Relaxed structures from a DFT study of Ni(CH2CHCH)Cp adsorbed on Al/Ni-terminated NiAl(110)

They can include metastable forms and reference structures, such as a clean host or a free molecule. Learned potentials proposed many of the starting structures, and made any amorphous part.

A slab (Al32C8H9Ni33), relaxed in rev-vdW-DF2 with the first 32 atoms held:
82
Lattice="9.9787 0 0 -3.3262 9.408 0 0 0 25" pbc="T T F"
Ni 0 0 6
Al 2.495 0 6
Ni 4.989 0 6
Al 7.484 0 6
Al -0.832 2.352 6
Ni 1.663 2.352 6
Al 4.158 2.352 6
Ni 6.652 2.352 6
Ni -1.663 4.704 6
Al 0.832 4.704 6
Ni 3.326 4.704 6
Al 5.821 4.704 6
Al -2.495 7.056 6
Ni 0 7.056 6
Al 2.495 7.056 6
Ni 4.989 7.056 6
Al 0.832 1.176 8.037
Ni 3.326 1.176 8.037
Al 5.821 1.176 8.037
Ni 8.316 1.176 8.037
Ni 0 3.528 8.037
Al 2.495 3.528 8.037
Ni 4.989 3.528 8.037
Al 7.484 3.528 8.037
Al -0.832 5.88 8.037
Ni 1.663 5.88 8.037
Al 4.158 5.88 8.037
Ni 6.653 5.88 8.037
Ni -1.663 8.232 8.037
Al 0.832 8.232 8.037
Ni 3.326 8.232 8.037
Al 5.821 8.232 8.037
Ni 4.991 0.021 10.047
Al 7.498 0.012 10.038
Al 9.153 2.319 10.033
Al 4.161 2.377 10.045
Ni 6.667 2.362 10.017
Ni 3.305 4.75 10.038
Al 5.805 4.698 10.023
Ni 8.311 4.668 10.034
Al 7.481 7.038 10.044
Ni 4.969 7.055 10.009
Ni 1.659 2.33 10.056
Al 0.836 4.716 10.098
Ni -0.001 7.058 10.118
Al 2.475 7.071 10.067
Ni -3.287 9.384 10.082
Al -0.828 9.402 10.096
Ni 6.591 5.825 11.938
Ni 8.35 1.171 11.989
Ni 3.391 1.291 12
Ni -0.025 3.411 11.958
Ni 5.001 3.575 11.975
Ni 3.333 8.289 11.954
Al 5.865 1.223 12.138
Al 2.483 3.577 12.079
Al -0.864 5.778 12.111
Al 4.154 5.902 12.146
Ni 1.67 6 12.125
Ni -1.745 8.086 12.067
Al 5.766 8.214 12.114
Al 0.888 1.104 12.235
Al 7.475 3.503 12.187
Al 0.822 8.356 12.152
C -1.234 7.312 13.871
Ni -0.776 9.245 13.986
C 1.175 6.459 14.099
C -0.267 6.318 14.22
H -2.209 7.077 14.328
H 1.574 7.428 14.426
H 3.83 2.398 14.593
H 1.742 5.642 14.563
H -0.63 5.421 14.745
H 1.129 2.288 14.879
C 3.266 1.568 15.011
C 1.836 1.515 15.177
C 3.827 0.395 15.6
H 4.886 0.159 15.669
C 1.518 0.3 15.83
C -0.58 9.01 16.078
H -2.807 9.355 16.075
H -0.49 8.037 16.556

A slab (Al32C8H9Ni33), relaxed in rev-vdW-DF2 with the first 32 atoms held:
82
Lattice="9.9787 0 0 -3.3262 9.408 0 0 0 25" pbc="T T F"
Ni 0 0 6
Al 2.495 0 6
Ni 4.989 0 6
Al 7.484 0 6
Al -0.832 2.352 6
Ni 1.663 2.352 6
Al 4.158 2.352 6
Ni 6.652 2.352 6
Ni -1.663 4.704 6
Al 0.832 4.704 6
Ni 3.326 4.704 6
Al 5.821 4.704 6
Al -2.495 7.056 6
Ni 0 7.056 6
Al 2.495 7.056 6
Ni 4.989 7.056 6
Al 0.832 1.176 8.037
Ni 3.326 1.176 8.037
Al 5.821 1.176 8.037
Ni 8.316 1.176 8.037
Ni 0 3.528 8.037
Al 2.495 3.528 8.037
Ni 4.989 3.528 8.037
Al 7.484 3.528 8.037
Al -0.832 5.88 8.037
Ni 1.663 5.88 8.037
Al 4.158 5.88 8.037
Ni 6.653 5.88 8.037
Ni -1.663 8.232 8.037
Al 0.832 8.232 8.037
Ni 3.326 8.232 8.037
Al 5.821 8.232 8.037
Ni 0.031 0.011 10.023
Ni 1.639 2.349 10.007
Al 9.133 2.348 10.037
Al 0.822 4.705 10.045
Al 2.518 7.045 10.02
Ni 5.019 7.037 10.04
Ni 0.019 7.063 10.015
Al 4.189 9.402 10.044
Al 2.529 0.026 10.131
Al 4.127 2.304 10.06
Ni 6.62 2.373 10.07
Ni 3.347 4.694 10.063
Al 5.829 4.705 10.08
Ni 8.305 4.686 10.068
Al -2.475 7.053 10.065
Ni 1.672 9.397 10.058
Ni 1.725 5.892 11.942
Ni 3.381 8.165 11.939
Ni 8.365 1.187 11.979
Ni 4.944 3.415 11.974
Ni -0.03 3.482 11.969
Al 2.422 3.533 12.041
Ni 6.715 5.915 12.026
Ni -1.637 8.205 11.996
Al 5.936 1.079 12.093
Al -0.77 5.863 12.131
Al 0.869 8.162 12.128
Al 5.86 8.257 12.136
Al 0.875 1.153 12.154
Al 7.445 3.522 12.245
Al 4.236 5.88 12.204
Ni 3.511 1.097 12.317
C 3.936 3.358 13.683
H 3.125 4.047 14.024
Ni 5.573 4.504 14.01
C 4.572 0.946 14.147
H 5.641 1.22 14.246
C 3.648 2.026 14.202
H 7.484 6.604 14.642
H 4.346 0.034 14.707
H 2.73 1.89 14.786
H 8.26 4.052 15.138
C 6.859 5.819 15.059
C 7.275 4.468 15.34
C 5.516 5.98 15.53
H 4.927 6.893 15.485
C 6.185 3.795 15.941
C 5.094 4.726 16.05
H 6.169 2.757 16.263
H 4.114 4.507 16.467

A slab (Al32C8H9Ni33), relaxed in rev-vdW-DF2 with the first 32 atoms held:
82
Lattice="9.9787 0 0 -3.3262 9.408 0 0 0 25" pbc="T T F"
Ni 0 0 6
Al 2.495 0 6
Ni 4.989 0 6
Al 7.484 0 6
Al -0.832 2.352 6
Ni 1.663 2.352 6
Al 4.158 2.352 6
Ni 6.652 2.352 6
Ni -1.663 4.704 6
Al 0.832 4.704 6
Ni 3.326 4.704 6
Al 5.821 4.704 6
Al -2.495 7.056 6
Ni 0 7.056 6
Al 2.495 7.056 6
Ni 4.989 7.056 6
Al 0.832 1.176 8.037
Ni 3.326 1.176 8.037
Al 5.821 1.176 8.037
Ni 8.316 1.176 8.037
Ni 0 3.528 8.037
Al 2.495 3.528 8.037
Ni 4.989 3.528 8.037
Al 7.484 3.528 8.037
Al -0.832 5.88 8.037
Ni 1.663 5.88 8.037
Al 4.158 5.88 8.037
Ni 6.653 5.88 8.037
Ni -1.663 8.232 8.037
Al 0.832 8.232 8.037
Ni 3.326 8.232 8.037
Al 5.821 8.232 8.037
Ni 0.001 0.005 10.023
Al 2.494 0.005 10.03
Al 7.484 0.001 10.034
Al 9.135 2.349 10.035
Ni 1.659 2.35 10.047
Al 0.844 4.707 10.047
Ni -0.001 7.082 10
Ni 1.661 9.393 10.017
Al 4.153 2.349 10.082
Ni 6.623 2.367 10.062
Ni 3.347 4.688 10.064
Al 5.823 4.716 10.122
Ni 8.286 4.724 10.082
Al 2.499 7.044 10.052
Ni 4.999 7.032 10.082
Al 7.481 7.058 10.07
Ni -0.004 3.501 11.949
Ni 3.298 1.103 11.971
Ni 8.313 1.166 11.971
Ni 1.679 5.873 11.977
Ni 3.347 8.236 11.961
Ni -1.607 8.268 11.959
Al 5.817 1.129 12.115
Ni 4.984 3.502 12.12
Al 7.511 3.488 12.112
Al -0.735 5.889 12.079
Al 5.834 8.257 12.117
Al 0.821 1.161 12.174
Al 2.485 3.488 12.174
Al 4.121 5.898 12.171
Ni 6.804 5.957 12.164
Al 0.859 8.22 12.166
C 5.694 3.883 13.918
Ni 3.817 4.372 14.095
C 6.73 4.902 14.085
C 6.531 6.318 14.15
H 5.535 6.675 14.431
H 5.933 2.982 14.508
H 7.694 4.553 14.493
H 7.349 6.91 14.571
H 1.411 5.889 14.672
H 1.21 3.198 14.82
C 2.146 5.222 15.119
C 2.046 3.789 15.19
C 3.354 5.614 15.759
C 3.185 3.3 15.88
H 3.704 6.634 15.892
H 3.414 2.256 16.081
C 4.005 4.423 16.211
H 4.963 4.382 16.726

A slab (Al32C8H9Ni33), relaxed in rev-vdW-DF2 with the first 32 atoms held:
82
Lattice="9.9787 0 0 -3.3262 9.408 0 0 0 25" pbc="T T F"
Ni 0 0 6
Al 2.495 0 6
Ni 4.989 0 6
Al 7.484 0 6
Al -0.832 2.352 6
Ni 1.663 2.352 6
Al 4.158 2.352 6
Ni 6.652 2.352 6
Ni -1.663 4.704 6
Al 0.832 4.704 6
Ni 3.326 4.704 6
Al 5.821 4.704 6
Al -2.495 7.056 6
Ni 0 7.056 6
Al 2.495 7.056 6
Ni 4.989 7.056 6
Al 0.832 1.176 8.037
Ni 3.326 1.176 8.037
Al 5.821 1.176 8.037
Ni 8.316 1.176 8.037
Ni 0 3.528 8.037
Al 2.495 3.528 8.037
Ni 4.989 3.528 8.037
Al 7.484 3.528 8.037
Al -0.832 5.88 8.037
Ni 1.663 5.88 8.037
Al 4.158 5.88 8.037
Ni 6.653 5.88 8.037
Ni -1.663 8.232 8.037
Al 0.832 8.232 8.037
Ni 3.326 8.232 8.037
Al 5.821 8.232 8.037
Al 7.478 0.001 10.048
Al 9.141 2.353 10.017
Ni -1.651 4.712 10.014
Ni 3.328 4.709 10.042
Al 5.832 4.719 10.038
Ni 4.983 7.042 10.039
Ni -0.027 7.053 10.005
Al 2.474 7.053 10.038
Al 7.48 7.058 10.03
Ni 6.645 9.394 10.001
Al 2.497 0.004 10.073
Ni 4.987 0.044 10.129
Ni 1.678 2.356 10.08
Al 4.152 2.354 10.127
Ni 6.621 2.355 10.1
Al 0.836 4.715 10.053
Ni 8.347 1.192 11.943
Ni -0.015 3.511 11.934
Ni 3.321 8.191 11.933
Ni 5.096 3.628 11.981
Ni 1.668 5.886 11.992
Ni 6.692 5.923 11.961
Ni -1.702 8.186 11.97
Al 0.776 1.14 12.101
Ni 3.223 1.148 12.121
Al 2.482 3.554 12.144
Al 7.53 3.557 12.135
Al 0.803 8.188 12.095
Al 5.805 8.242 12.144
Al -0.818 5.87 12.168
Al 4.165 5.876 12.195
Al 5.904 1.155 12.272
C 3.054 2.379 13.865
Ni 3.724 4.245 14.074
C 3.871 1.257 14.171
C 5.341 1.262 14.249
H 2.042 2.272 14.296
H 3.36 0.417 14.659
H 5.76 2.19 14.659
H 4.933 6.849 14.679
H 5.753 0.382 14.763
H 2.263 6.557 15.04
C 4.438 5.97 15.087
C 3.027 5.842 15.335
H 6.174 4.65 15.638
C 5.102 4.828 15.649
C 2.822 4.603 15.981
C 4.106 3.98 16.181
H 1.86 4.183 16.268
H 4.272 3.01 16.642

A slab (Al32C8H9Ni33), relaxed in rev-vdW-DF2 with the first 32 atoms held:
82
Lattice="9.9787 0 0 -3.3262 9.408 0 0 0 25" pbc="T T F"
Ni 0 0 6
Al 2.495 0 6
Ni 4.989 0 6
Al 7.484 0 6
Al -0.832 2.352 6
Ni 1.663 2.352 6
Al 4.158 2.352 6
Ni 6.652 2.352 6
Ni -1.663 4.704 6
Al 0.832 4.704 6
Ni 3.326 4.704 6
Al 5.821 4.704 6
Al -2.495 7.056 6
Ni 0 7.056 6
Al 2.495 7.056 6
Ni 4.989 7.056 6
Al 0.832 1.176 8.037
Ni 3.326 1.176 8.037
Al 5.821 1.176 8.037
Ni 8.316 1.176 8.037
Ni 0 3.528 8.037
Al 2.495 3.528 8.037
Ni 4.989 3.528 8.037
Al 7.484 3.528 8.037
Al -0.832 5.88 8.037
Ni 1.663 5.88 8.037
Al 4.158 5.88 8.037
Ni 6.653 5.88 8.037
Ni -1.663 8.232 8.037
Al 0.832 8.232 8.037
Ni 3.326 8.232 8.037
Al 5.821 8.232 8.037
Ni -0.009 0.024 10.013
Al 7.491 0.012 10.045
Ni 1.647 2.326 10.008
Al 4.151 2.347 10.03
Ni 6.654 2.363 10.016
Al 9.139 2.358 10.025
Al 5.814 4.702 10.037
Al -2.483 7.068 10.043
Ni -1.666 4.71 10.054
Al 0.823 4.697 10.062
Ni 3.306 4.731 10.091
Ni 0.01 7.043 10.075
Al 2.501 7.064 10.117
Ni 4.988 7.058 10.062
Al -0.827 9.393 10.059
Ni 1.685 9.382 10.092
Ni 4.979 3.518 11.941
Ni 6.651 5.891 11.94
Ni 3.329 1.17 11.971
Ni 8.338 1.227 11.958
Ni -0.046 3.464 11.956
Ni -1.684 8.234 11.979
Ni 3.389 8.352 12.048
Al 5.817 1.233 12.13
Al 2.479 3.465 12.08
Ni 1.646 5.824 12.051
Al 5.839 8.254 12.114
Al 0.833 1.171 12.173
Al 7.458 3.538 12.171
Al -0.849 5.861 12.207
Al 4.181 5.853 12.189
Al 0.815 8.239 12.212
C 2.363 5.724 13.895
C 3.878 7.779 13.996
Ni 0.599 6.651 14.077
C 3.589 6.366 14.254
H 3.075 8.473 14.295
H 2.293 4.734 14.381
H 4.823 8.106 14.457
H -1.582 8.469 14.648
H 4.265 5.833 14.938
H 7.907 5.829 14.963
C -0.906 7.749 15.105
C -1.164 6.345 15.27
C 0.366 8.042 15.685
H 0.831 9.023 15.742
C -0.052 5.773 15.944
H 0.069 4.725 16.206
C 0.895 6.819 16.189
H 1.863 6.698 16.669
